Relaxed structures: Pnnm In4Se3(010) on Pbam PbZrO3(100)

2 cells of In4Se3(010) on 1 of PbZrO3(100), with [001] along [001]; the film is strained by +0.3% and −4.6% in the plane and +2.5% along its normal. The learned potential PET-MAD placed the film on the substrate, for up to three pairs of terminations. DFT then relaxed up to 6 Å on each side of the interface, with the rest of the substrate held and the rest of the film rigid, and the same atoms of each slab alone.

The interface (48 In, 84 O, 28 Pb, 36 Se and 28 Zr atoms), relaxed in r2SCAN+rVV10:
224
Lattice="8.193 0 0 0 11.8044 0 0 0 61.44" pbc="T T F"
O 0.012 1.425 6.556
O 4.096 1.377 6.62
Zr 2.069 1.296 7.171
Zr 6.126 1.264 7.16
Pb 8.155 4.048 7.314
Pb 4.178 4.566 7.375
Pb 8.129 7.485 8.02
O 6.296 2.93 8.138
O 1.898 2.95 8.184
O 5.843 5.673 8.336
O 2.515 5.718 8.358
O 2.061 11.709 8.447
O 6.102 11.785 8.534
O 6.601 8.797 8.64
O 1.728 8.575 8.866
O 0.02 4.567 9.534
Pb 3.655 7.378 9.507
O 4.118 3.993 9.754
Zr 6.157 10.19 9.92
Zr 1.995 10.26 9.941
Zr 2.071 4.438 9.98
Zr 6.132 4.52 10.008
O 4.073 9.98 10.094
Pb 4.146 1.39 10.297
Pb 8.167 1.464 10.255
O 8.188 10.736 10.366
O 6.383 2.796 11.201
O 1.809 2.853 11.252
O 2.296 5.982 11.294
O 2.432 0.032 11.41
O 5.747 0.02 11.426
O 5.976 5.851 11.467
O 1.865 9.049 11.702
O 6.354 9.026 11.668
O 0 1.11 12.593
Pb 0 10.284 12.649
Pb 4.096 10.354 12.606
O 4.096 1.858 12.736
Zr 2.051 7.371 12.838
Zr 6.142 7.371 12.838
Zr 2.051 1.469 12.938
Zr 6.142 1.469 12.938
O 4.096 7.76 13.039
Pb 0 4.382 13.126
Pb 4.096 4.452 13.169
O 0 7.013 13.182
O 1.786 3.086 14.176
O 6.407 3.086 14.176
O 2.232 0 14.358
O 5.961 0 14.358
O 2.439 5.902 14.358
O 5.754 5.902 14.358
O 1.786 8.718 14.54
O 6.407 8.718 14.54
O 0 4.792 15.534
Pb 4.096 7.352 15.546
Pb 0 7.422 15.589
O 4.096 4.045 15.676
Zr 2.051 10.335 15.778
Zr 6.142 10.335 15.778
Zr 2.051 4.433 15.878
Zr 6.142 4.433 15.878
O 4.096 9.947 15.979
Pb 0 1.52 16.067
Pb 4.096 1.45 16.109
O 0 10.694 16.122
O 1.786 2.816 17.116
O 6.407 2.816 17.116
O 2.439 0 17.298
O 5.754 0 17.298
O 2.232 5.902 17.298
O 5.961 5.902 17.298
O 1.786 8.989 17.48
O 6.407 8.989 17.48
O 0 1.11 18.474
Pb 0 10.284 18.529
Pb 4.096 10.354 18.487
O 4.096 1.858 18.617
Zr 2.051 7.371 18.718
Zr 6.142 7.371 18.718
Zr 2.051 1.469 18.818
Zr 6.142 1.469 18.818
O 4.096 7.76 18.92
Pb 0 4.382 19.007
Pb 4.096 4.452 19.05
O 0 7.013 19.062
O 1.786 3.086 20.057
O 6.407 3.086 20.057
O 2.232 0 20.238
O 5.961 0 20.238
O 2.439 5.902 20.238
O 5.754 5.902 20.238
O 1.786 8.718 20.42
O 6.407 8.718 20.42
O 0 4.792 21.414
Pb 4.096 7.352 21.427
Pb 0 7.422 21.47
O 4.096 4.045 21.557
Zr 2.051 10.335 21.659
Zr 6.142 10.335 21.659
Zr 2.051 4.433 21.758
Zr 6.142 4.433 21.758
Pb 4.099 1.353 21.944
O 4.096 9.947 21.86
Pb 8.192 1.46 21.981
O 0 10.598 22.015
O 2.386 0.11 23.034
O 5.81 0.109 23.036
O 1.66 2.921 23.102
O 6.534 2.92 23.102
O 2.243 5.938 23.177
O 5.949 5.94 23.173
O 1.904 9.035 23.44
O 6.285 9.034 23.441
O 0.001 1.025 24.287
Pb 4.098 10.202 24.316
Pb 8.189 10.318 24.411
O 4.098 1.78 24.5
Zr 2.065 1.446 24.695
Zr 6.13 1.451 24.698
Zr 2.045 7.338 24.66
Zr 6.138 7.334 24.659
Pb 0.001 4.168 24.769
O 4.093 7.824 24.839
Pb 4.077 4.56 24.868
O 8.188 7.232 25.08
O 1.64 2.969 25.94
O 6.567 2.967 25.945
O 2.099 11.543 25.861
O 6.092 11.542 25.86
O 2.592 5.881 26.053
O 5.589 5.872 26.052
O 1.963 8.608 26.541
O 6.215 8.605 26.544
Pb 4.092 7.173 27.267
Pb 8.187 7.692 27.435
Zr 2.089 10.443 27.427
Zr 6.093 10.444 27.428
O 4.089 10.183 27.798
In 6.439 3.869 27.948
O 8.185 10.065 27.861
In 1.649 3.808 27.972
Se 2.018 0.988 28.974
Se 6.128 0.995 28.965
In 8.162 0.935 30.669
In 4.079 0.97 30.658
Se 4.065 3.526 31.351
Se 8.162 3.495 31.381
In 2.024 3.442 33.115
In 6.106 3.444 33.114
In 4.066 11.403 33.053
In 8.161 11.398 33.076
Se 4.062 6.848 33.495
Se 8.159 6.84 33.496
Se 2.021 1.003 34.19
Se 6.11 1.005 34.192
In 4.062 9.143 34.646
In 8.158 9.131 34.652
In 2.018 5.612 34.819
In 6.106 5.613 34.818
Se 2.014 9.365 36.363
Se 6.11 9.365 36.363
In 4.067 0.55 36.647
In 8.163 0.55 36.647
Se 4.066 3.402 36.75
Se 8.163 3.402 36.75
In 2.015 6.844 37.306
In 6.111 6.844 37.306
In 2.019 3.476 38.439
In 6.115 3.476 38.439
Se 4.063 6.916 38.994
Se 8.159 6.916 38.994
In 4.066 9.777 39.088
In 8.162 9.777 39.088
Se 2.013 0.955 39.392
Se 6.109 0.955 39.392
In 2.021 4.915 40.804
In 6.118 4.915 40.804
In 4.061 1.147 41.137
In 8.157 1.147 41.137
Se 2.017 9.47 41.516
Se 6.113 9.47 41.516
Se 4.068 3.564 42.139
Se 8.164 3.564 42.139
In 2.021 7.059 42.529
In 6.118 7.059 42.529
In 4.065 10.802 42.858
In 8.162 10.802 42.858
Se 4.07 6.864 44.273
Se 8.167 6.864 44.273
In 2.017 3.873 44.565
In 6.113 3.873 44.565
Se 2.017 1.02 44.678
Se 6.114 1.02 44.678
In 4.066 9.383 45.229
In 8.163 9.383 45.229
In 4.065 0.951 46.366
In 8.161 0.951 46.366
Se 2.018 9.31 46.915
Se 6.115 9.31 46.915
In 2.016 6.449 47.005
In 6.112 6.449 47.005
Se 4.071 3.469 47.313
Se 8.168 3.469 47.313
In 4.071 11.52 48.83
In 8.167 11.52 48.83
In 2.021 3.24 49.054
In 6.117 3.24 49.054
Se 4.068 6.775 49.468
Se 8.165 6.775 49.468
Se 2.023 0.891 50.15
Se 6.119 0.891 50.15
In 4.067 9.243 50.377
In 8.164 9.243 50.377
In 2.021 5.455 50.72
In 6.117 5.455 50.72
Se 2.018 9.316 52.186
Se 6.115 9.316 52.186
In 2.015 6.739 53.179
In 6.111 6.739 53.179
In 4.065 9.835 54.503
In 8.162 9.835 54.503
Se 4.064 6.965 54.809
Se 8.161 6.965 54.809

The slab of Pbam PbZrO3(100) alone (84 O, 28 Pb and 28 Zr atoms), relaxed in r2SCAN+rVV10:
140
Lattice="8.193 0 0 0 11.8044 0 0 0 34.56" pbc="T T F"
O 0.012 1.425 6.543
O 4.096 1.377 6.606
Zr 6.126 1.264 7.146
Zr 2.069 1.296 7.158
Pb 8.155 4.048 7.301
Pb 4.178 4.566 7.361
Pb 8.129 7.485 8.007
O 6.296 2.93 8.124
O 1.898 2.95 8.17
O 2.515 5.718 8.344
O 5.843 5.673 8.323
O 2.061 11.709 8.434
O 6.102 11.785 8.521
O 6.601 8.797 8.627
O 1.728 8.575 8.852
O 0.02 4.567 9.52
Pb 3.655 7.378 9.494
O 4.118 3.993 9.741
Zr 6.157 10.19 9.907
Zr 1.995 10.26 9.927
Zr 2.071 4.438 9.966
Zr 6.132 4.52 9.994
O 4.073 9.98 10.081
Pb 8.167 1.464 10.242
Pb 4.146 1.39 10.283
O 8.188 10.736 10.353
O 6.383 2.796 11.187
O 1.809 2.853 11.239
O 2.296 5.982 11.28
O 2.432 0.032 11.396
O 5.747 0.02 11.413
O 5.976 5.851 11.453
O 1.865 9.049 11.689
O 6.354 9.026 11.655
O 0 1.11 12.58
Pb 0 10.284 12.635
Pb 4.096 10.354 12.593
O 4.096 1.858 12.723
Zr 2.051 7.371 12.824
Zr 6.142 7.371 12.824
Zr 2.051 1.469 12.924
Zr 6.142 1.469 12.924
O 4.096 7.76 13.026
Pb 0 4.382 13.113
Pb 4.096 4.452 13.156
O 0 7.013 13.168
O 1.786 3.086 14.162
O 6.407 3.086 14.162
O 2.232 0 14.344
O 5.961 0 14.344
O 2.439 5.902 14.344
O 5.754 5.902 14.344
O 1.786 8.718 14.526
O 6.407 8.718 14.526
O 0 4.792 15.52
Pb 4.096 7.352 15.533
Pb 0 7.422 15.576
O 4.096 4.045 15.663
Zr 2.051 10.335 15.764
Zr 6.142 10.335 15.764
Zr 2.051 4.433 15.864
Zr 6.142 4.433 15.864
O 4.096 9.947 15.966
Pb 0 1.52 16.053
Pb 4.096 1.45 16.096
O 0 10.694 16.109
O 1.786 2.816 17.103
O 6.407 2.816 17.103
O 2.439 0 17.285
O 5.754 0 17.285
O 2.232 5.902 17.285
O 5.961 5.902 17.285
O 1.786 8.989 17.466
O 6.407 8.989 17.466
O 0 1.11 18.46
Pb 0 10.284 18.516
Pb 4.096 10.354 18.473
O 4.096 1.858 18.603
Zr 2.051 7.371 18.705
Zr 6.142 7.371 18.705
Zr 2.051 1.469 18.804
Zr 6.142 1.469 18.804
O 4.096 7.76 18.906
Pb 0 4.382 18.993
Pb 4.096 4.452 19.036
O 0 7.013 19.049
O 1.786 3.086 20.043
O 6.407 3.086 20.043
O 2.232 0 20.225
O 5.961 0 20.225
O 2.439 5.902 20.225
O 5.754 5.902 20.225
O 1.786 8.718 20.406
O 6.407 8.718 20.406
O 0 4.792 21.401
Pb 4.096 7.352 21.413
O 4.096 4.045 21.543
Pb 0 7.422 21.456
Zr 2.051 10.335 21.645
Zr 6.142 10.335 21.645
Zr 2.051 4.433 21.745
Zr 6.142 4.433 21.745
O 4.096 9.947 21.846
Pb 8.163 1.521 21.943
Pb 4.038 1.431 21.994
O 0.003 10.616 22.002
O 1.793 2.772 22.902
O 5.743 0.019 23.11
O 6.498 2.905 23.063
O 6.014 5.966 23.12
O 2.427 11.794 23.14
O 2.279 5.813 23.305
O 1.895 8.981 23.371
O 6.338 9.049 23.414
O 8.175 1.05 24.253
Pb 4.12 10.387 24.286
Pb 8.181 10.309 24.371
O 4.055 1.811 24.453
Zr 6.112 7.343 24.543
Zr 2.058 7.375 24.625
Zr 1.982 1.466 24.683
Zr 6.104 1.525 24.717
O 4.135 7.761 24.884
O 0.018 7.362 24.975
Pb 7.932 4.268 25.084
Pb 3.568 4.369 25.128
O 1.747 3.173 25.703
O 6.543 2.918 25.991
O 6.057 11.708 26.011
O 2.11 11.77 26.081
O 2.465 6.07 26.229
O 6.076 6.202 26.291
O 1.979 8.791 26.422
O 6.313 8.839 26.472
Pb 4.118 7.286 27.196
Pb 7.917 7.335 27.206
Zr 2.052 10.42 27.438
Zr 6.158 10.492 27.466
O 4.111 10.341 27.993
O 0.011 10.436 28.031

The strained slab of Pnnm In4Se3(010) alone (48 In and 36 Se atoms), relaxed in r2SCAN+rVV10:
84
Lattice="8.193 0 0 0 11.8044 0 0 0 40.32" pbc="T T F"
Se 1.999 0.98 7.197
Se 6.095 0.98 7.197
In 1.998 3.836 7.488
In 6.096 3.836 7.487
In 4.047 0.794 8.827
In 8.144 0.794 8.827
Se 4.047 3.385 9.784
Se 8.144 3.385 9.784
In 4.047 11.309 11.274
In 8.143 11.309 11.274
In 1.999 3.317 11.604
In 6.095 3.317 11.604
Se 4.049 6.78 11.831
Se 8.146 6.78 11.831
Se 1.999 0.853 12.504
Se 6.095 0.853 12.504
In 4.044 9.108 12.962
In 8.14 9.108 12.962
In 2.002 5.6 13.153
In 6.098 5.6 13.153
Se 1.995 9.32 14.695
Se 6.092 9.32 14.695
In 4.048 0.505 14.98
In 8.145 0.505 14.98
Se 4.048 3.357 15.083
Se 8.145 3.357 15.083
In 1.997 6.799 15.639
In 6.093 6.799 15.639
In 2 3.431 16.772
In 6.097 3.431 16.772
Se 4.045 6.871 17.327
Se 8.141 6.871 17.327
In 4.048 9.732 17.421
In 8.144 9.732 17.421
Se 1.994 0.91 17.724
Se 6.091 0.91 17.724
In 2.003 4.87 19.137
In 6.099 4.87 19.137
In 4.042 1.102 19.47
In 8.139 1.102 19.47
Se 1.998 9.425 19.849
Se 6.095 9.425 19.849
Se 4.049 3.519 20.472
Se 8.146 3.519 20.472
In 2.003 7.014 20.861
In 6.099 7.014 20.861
In 4.047 10.757 21.19
In 8.143 10.757 21.19
Se 4.052 6.819 22.606
Se 8.149 6.819 22.606
In 1.998 3.828 22.898
In 6.095 3.828 22.898
Se 1.999 0.975 23.011
Se 6.096 0.975 23.011
In 4.048 9.338 23.561
In 8.145 9.338 23.561
In 4.046 0.906 24.698
In 8.143 0.906 24.698
Se 2 9.265 25.247
Se 6.097 9.265 25.247
In 1.998 6.404 25.337
In 6.094 6.404 25.337
Se 4.053 3.424 25.645
Se 8.149 3.424 25.645
In 4.053 11.475 27.163
In 8.149 11.475 27.163
In 2.003 3.195 27.387
In 6.099 3.195 27.387
Se 4.05 6.73 27.801
Se 8.146 6.73 27.801
Se 2.005 0.846 28.483
Se 6.101 0.846 28.483
In 4.049 9.198 28.71
In 8.146 9.198 28.71
In 2.003 5.41 29.053
In 6.099 5.41 29.053
Se 2 9.271 30.518
Se 6.097 9.271 30.518
In 1.996 6.694 31.512
In 6.093 6.694 31.512
In 4.047 9.79 32.836
In 8.144 9.79 32.836
Se 4.046 6.92 33.141
Se 8.143 6.92 33.141

The interface (48 In, 84 O, 28 Pb, 36 Se and 28 Zr atoms), relaxed in r2SCAN+rVV10:
224
Lattice="8.193 0 0 0 11.8044 0 0 0 64" pbc="T T F"
O 0.007 1.377 7.621
O 4.104 1.502 7.676
Zr 2.041 1.475 8.214
Zr 6.163 1.473 8.214
Pb 8.182 10.057 8.298
Pb 4.089 4.586 8.488
O 2.058 3.02 9.325
O 6.141 3.011 9.334
O 6.246 11.742 9.41
O 1.964 11.758 9.425
O 2.587 5.87 9.617
O 5.597 5.867 9.617
O 1.409 8.964 9.6
O 6.775 8.955 9.601
Pb 8.192 7.52 10.7
Pb 4.096 7.162 10.764
O 4.095 3.99 10.963
Zr 1.996 4.463 11.002
Zr 6.194 4.461 11.001
O 8.192 4.584 10.958
Zr 2.071 10.354 10.973
Zr 6.12 10.352 10.975
O 4.096 9.983 11.094
Pb 8.191 1.55 11.242
Pb 4.093 1.709 11.312
O 0 10.818 11.386
O 1.896 2.721 12.231
O 6.296 2.724 12.235
O 2.292 5.879 12.486
O 5.897 5.881 12.484
O 1.703 8.872 12.502
O 6.491 8.872 12.501
O 2.407 11.7 12.547
O 5.786 11.702 12.543
O 0 1.11 13.622
Pb 4.096 10.354 13.635
Pb 0 10.284 13.678
O 4.096 1.858 13.765
Zr 2.051 7.371 13.866
Zr 6.142 7.371 13.866
Zr 2.051 1.469 13.966
Zr 6.142 1.469 13.966
O 4.096 7.76 14.068
Pb 0 4.382 14.155
Pb 4.096 4.452 14.198
O 0 7.013 14.21
O 1.786 3.086 15.205
O 6.407 3.086 15.205
O 2.232 0 15.386
O 5.961 0 15.386
O 2.439 5.902 15.386
O 5.754 5.902 15.386
O 1.786 8.718 15.568
O 6.407 8.718 15.568
O 0 4.792 16.562
Pb 0 7.422 16.618
Pb 4.096 7.352 16.575
O 4.096 4.045 16.705
Zr 2.051 10.335 16.807
Zr 6.142 10.335 16.807
Zr 2.051 4.433 16.907
Zr 6.142 4.433 16.907
O 4.096 9.947 17.008
Pb 0 1.52 17.095
Pb 4.096 1.45 17.138
O 0 10.694 17.151
O 1.786 2.816 18.145
O 6.407 2.816 18.145
O 2.439 0 18.327
O 5.754 0 18.327
O 2.232 5.902 18.327
O 5.961 5.902 18.327
O 1.786 8.989 18.508
O 6.407 8.989 18.508
O 0 1.11 19.503
Pb 4.096 10.354 19.515
O 4.096 1.858 19.645
Pb 0 10.284 19.558
Zr 2.051 7.371 19.747
Zr 6.142 7.371 19.747
Zr 2.051 1.469 19.847
Zr 6.142 1.469 19.847
O 4.096 7.76 19.948
Pb 0 4.382 20.035
Pb 4.096 4.452 20.078
O 0 7.013 20.091
O 1.786 3.086 21.085
O 6.407 3.086 21.085
O 2.232 0 21.267
O 5.961 0 21.267
O 2.439 5.902 21.267
O 5.754 5.902 21.267
O 1.786 8.718 21.449
O 6.407 8.718 21.449
O 0 4.792 22.443
Pb 0 7.422 22.498
Pb 4.096 7.352 22.456
O 4.096 4.045 22.585
Zr 2.051 10.335 22.687
Zr 6.142 10.335 22.687
Zr 2.051 4.433 22.787
Zr 6.142 4.433 22.787
Pb 4.096 1.339 22.947
O 4.096 9.947 22.889
O 0 10.599 23.048
Pb 0.001 1.443 23.053
O 2.369 0.128 24.073
O 5.824 0.128 24.073
O 1.638 2.947 24.159
O 6.556 2.948 24.16
O 2.347 5.92 24.185
O 5.846 5.92 24.184
O 1.93 9.048 24.466
O 6.262 9.049 24.467
Pb 4.097 10.077 25.344
O 0 1.028 25.397
O 4.097 1.887 25.462
Pb 0 10.278 25.457
Pb 4.094 4.688 25.619
Zr 2.104 1.466 25.712
Zr 6.09 1.465 25.712
O 0 7.088 25.654
Zr 1.976 7.335 25.723
Zr 6.216 7.333 25.723
Pb 8.191 4.174 25.784
O 4.096 7.706 25.836
O 2.186 11.7 27.025
O 6.005 11.697 27.022
O 1.591 2.92 27.053
O 6.604 2.917 27.055
O 2.519 5.79 27.055
O 5.674 5.789 27.054
O 2 8.622 27.427
O 6.192 8.621 27.428
Pb 4.097 7.391 28.221
Zr 2.095 10.335 28.406
Zr 6.097 10.335 28.405
O 8.192 10.632 28.582
Pb 0.002 1.266 28.668
In 2.241 4.277 28.686
In 5.929 4.267 28.683
O 4.096 10.005 28.778
Se 2.052 0.273 30.599
Se 6.135 0.281 30.594
In 8.187 0.315 32.312
In 4.095 0.485 32.301
Se 8.188 2.906 32.891
Se 4.092 3.024 32.929
In 2.026 2.917 34.664
In 6.157 2.918 34.664
In 4.093 10.873 34.684
In 8.187 10.857 34.74
Se 4.091 6.297 35.098
Se 8.188 6.301 35.089
Se 2.05 0.489 35.798
Se 6.134 0.491 35.8
In 4.089 8.588 36.247
In 8.186 8.573 36.264
In 2.037 5.061 36.41
In 6.145 5.061 36.41
Se 2.041 8.81 37.964
Se 6.137 8.81 37.964
In 4.094 11.8 38.248
In 8.19 11.8 38.248
Se 4.094 2.848 38.351
Se 8.19 2.848 38.351
In 2.042 6.29 38.907
In 6.139 6.29 38.907
In 2.046 2.921 40.04
In 6.143 2.921 40.04
Se 4.09 6.361 40.595
Se 8.187 6.361 40.595
In 4.093 9.222 40.689
In 8.19 9.222 40.689
Se 2.04 0.401 40.992
Se 6.137 0.401 40.992
In 2.049 4.36 42.405
In 6.145 4.36 42.405
In 4.088 0.593 42.738
In 8.184 0.593 42.738
Se 2.044 8.915 43.117
Se 6.141 8.915 43.117
Se 4.095 3.01 43.74
Se 8.191 3.01 43.74
In 2.049 6.504 44.129
In 6.145 6.504 44.129
In 4.092 10.248 44.458
In 8.189 10.248 44.458
Se 0.001 6.31 45.874
Se 4.098 6.31 45.874
In 2.044 3.319 46.166
In 6.141 3.319 46.166
Se 2.045 0.466 46.279
Se 6.141 0.466 46.279
In 4.094 8.829 46.829
In 8.19 8.829 46.829
In 4.092 0.396 47.967
In 8.188 0.396 47.967
Se 2.046 8.755 48.516
Se 6.142 8.755 48.516
In 2.043 5.895 48.605
In 6.14 5.895 48.605
Se 0.002 2.914 48.913
Se 4.099 2.914 48.913
In 0.002 10.965 50.431
In 4.098 10.965 50.431
In 2.048 2.685 50.655
In 6.145 2.685 50.655
Se 4.096 6.221 51.069
Se 8.192 6.221 51.069
Se 2.05 0.337 51.751
Se 6.147 0.337 51.751
In 4.095 8.688 51.978
In 8.191 8.688 51.978
In 2.048 4.901 52.321
In 6.145 4.901 52.321
Se 2.046 8.762 53.786
Se 6.142 8.762 53.786
In 2.042 6.185 54.78
In 6.138 6.185 54.78
In 4.093 9.28 56.104
In 8.189 9.28 56.104
Se 4.092 6.41 56.409
Se 8.188 6.41 56.409

The slab of Pbam PbZrO3(100) alone (84 O, 28 Pb and 28 Zr atoms), relaxed in r2SCAN+rVV10:
140
Lattice="8.193 0 0 0 11.8044 0 0 0 34.56" pbc="T T F"
O 0.007 1.377 6.577
O 4.104 1.502 6.632
Zr 2.041 1.475 7.17
Zr 6.163 1.473 7.17
Pb 8.182 10.057 7.255
Pb 4.089 4.586 7.444
O 2.058 3.02 8.281
O 6.141 3.011 8.29
O 6.246 11.742 8.367
O 1.964 11.758 8.382
O 2.587 5.87 8.573
O 5.597 5.867 8.573
O 1.409 8.964 8.556
O 6.775 8.955 8.557
Pb 4.096 7.162 9.721
Pb 8.192 7.52 9.656
O 4.095 3.99 9.92
O 8.192 4.584 9.915
Zr 2.071 10.354 9.93
Zr 6.12 10.352 9.932
Zr 1.996 4.463 9.958
Zr 6.194 4.461 9.957
O 4.096 9.983 10.05
Pb 8.191 1.55 10.199
Pb 4.093 1.709 10.268
O 0 10.818 10.342
O 1.896 2.721 11.187
O 6.296 2.724 11.191
O 2.292 5.879 11.443
O 5.897 5.881 11.441
O 1.703 8.872 11.459
O 6.491 8.872 11.457
O 2.407 11.7 11.504
O 5.786 11.702 11.5
O 0 1.11 12.579
Pb 0 10.284 12.634
Pb 4.096 10.354 12.591
O 4.096 1.858 12.721
Zr 2.051 7.371 12.823
Zr 6.142 7.371 12.823
Zr 2.051 1.469 12.923
Zr 6.142 1.469 12.923
O 4.096 7.76 13.024
Pb 0 4.382 13.111
Pb 4.096 4.452 13.154
O 0 7.013 13.167
O 1.786 3.086 14.161
O 6.407 3.086 14.161
O 2.232 0 14.343
O 5.961 0 14.343
O 2.439 5.902 14.343
O 5.754 5.902 14.343
O 1.786 8.718 14.525
O 6.407 8.718 14.525
O 0 4.792 15.519
Pb 4.096 7.352 15.531
Pb 0 7.422 15.574
O 4.096 4.045 15.661
Zr 2.051 10.335 15.763
Zr 6.142 10.335 15.763
Zr 2.051 4.433 15.863
Zr 6.142 4.433 15.863
O 4.096 9.947 15.965
Pb 0 1.52 16.052
Pb 4.096 1.45 16.095
O 0 10.694 16.107
O 1.786 2.816 17.102
O 6.407 2.816 17.102
O 2.439 0 17.283
O 5.754 0 17.283
O 2.232 5.902 17.283
O 5.961 5.902 17.283
O 1.786 8.989 17.465
O 6.407 8.989 17.465
O 0 1.11 18.459
Pb 0 10.284 18.515
Pb 4.096 10.354 18.472
O 4.096 1.858 18.602
Zr 2.051 7.371 18.703
Zr 6.142 7.371 18.703
Zr 2.051 1.469 18.803
Zr 6.142 1.469 18.803
O 4.096 7.76 18.905
Pb 0 4.382 18.992
Pb 4.096 4.452 19.035
O 0 7.013 19.047
O 1.786 3.086 20.042
O 6.407 3.086 20.042
O 2.232 0 20.223
O 5.961 0 20.223
O 2.439 5.902 20.223
O 5.754 5.902 20.223
O 1.786 8.718 20.405
O 6.407 8.718 20.405
O 0 4.792 21.399
Pb 4.096 7.352 21.412
O 4.096 4.045 21.542
Pb 0 7.422 21.455
Zr 2.051 10.335 21.644
Zr 6.142 10.335 21.644
Zr 2.051 4.433 21.744
Zr 6.142 4.433 21.744
O 4.096 9.947 21.845
Pb 4.095 1.337 21.888
Pb 0.001 1.447 22.003
O 0 10.617 21.995
O 2.38 0.13 23.036
O 5.811 0.13 23.036
O 1.663 2.957 23.149
O 6.53 2.957 23.149
O 2.305 5.939 23.121
O 5.89 5.939 23.12
O 1.928 9.106 23.404
O 6.267 9.105 23.402
O 8.192 0.962 24.274
Pb 4.096 10.073 24.306
Pb 0.001 10.226 24.39
O 4.096 1.812 24.537
Zr 2.087 1.455 24.645
Zr 6.104 1.456 24.643
Zr 2.004 7.342 24.608
Zr 6.192 7.344 24.607
O 4.098 7.811 24.633
O 0.002 7.283 24.655
Pb 4.099 4.655 24.809
Pb 8.192 4.24 24.862
O 1.409 2.828 26.008
O 6.775 2.834 26.006
O 2.61 5.946 25.984
O 5.588 5.946 25.983
O 1.934 0.034 26.189
O 6.267 0.042 26.195
O 2.097 8.789 26.297
O 6.101 8.792 26.293
Pb 4.099 7.217 27.134
Pb 8.184 1.68 27.268
Zr 2.044 10.329 27.414
Zr 6.154 10.329 27.414
O 4.1 10.325 27.961
O 0.002 10.408 28.001
